Relaxed point defects in C2ZrTa (R-3m)

Each is one defect in a periodic cell, named by the atoms that it adds and removes. Nearby atoms may have rearranged, and its site needn't be the most stable one. Unless it was free, the lattice is the bulk crystal's, which may come from another functional.

One interstitial H atom (C28HTa14Zr14), relaxed in r2SCAN with the lattice free:
57
Lattice="8.0909 2.7992 -0.0071 1.6106 8.4194 -0.0048 12.9275 14.9536 10.5925" pbc="T T T"
C 1.616 2.8 -0.002
C 4.851 2.805 -0.005
H 8.989 8.935 0.312
Zr 3.216 7.476 1.349
Zr 4.845 4.682 1.363
Zr 8.087 4.665 1.356
Zr 9.734 7.419 1.408
Zr 6.456 7.472 1.379
Zr 4.843 10.274 1.353
Zr 8.048 10.337 1.406
C 4.842 6.544 2.785
C 8.083 6.533 2.785
C 6.458 9.349 2.786
C 9.694 9.341 2.778
C 11.314 12.144 2.778
C 8.072 12.16 2.782
C 12.932 14.948 2.778
Ta 8.086 8.409 4.033
Ta 11.323 8.422 4.026
Ta 6.44 11.221 4.026
Ta 9.696 11.215 4.022
Ta 12.933 11.209 4.007
Ta 8.081 14.017 4.024
Ta 11.315 14.01 4.02
C 6.462 7.477 5.292
C 8.083 10.281 5.291
C 11.314 10.276 5.288
C 9.695 13.087 5.287
C 12.933 13.08 5.284
C 11.309 15.891 5.286
C 14.549 15.891 5.284
Ta 11.311 12.144 6.54
Ta 14.562 12.144 6.543
Ta 12.923 14.975 6.543
Ta 16.163 14.942 6.551
Ta 9.695 14.955 6.563
Ta 11.31 17.761 6.563
Ta 14.556 17.764 6.553
C 9.7 11.217 7.803
C 11.311 14.023 7.792
C 14.557 14.019 7.785
C 12.929 16.826 7.794
C 16.165 16.826 7.792
C 14.547 19.629 7.785
C 17.783 19.628 7.788
Zr 14.578 21.524 9.123
Zr 14.549 15.89 9.214
Zr 17.774 15.898 9.2
Zr 12.933 18.679 9.205
Zr 16.165 18.698 9.22
Zr 19.399 18.69 9.22
Zr 17.789 21.5 9.219
C 12.921 14.949 10.585
C 16.153 20.562 10.579
C 19.401 20.568 10.582
C 20.98 23.347 10.569
C 17.783 23.367 10.582
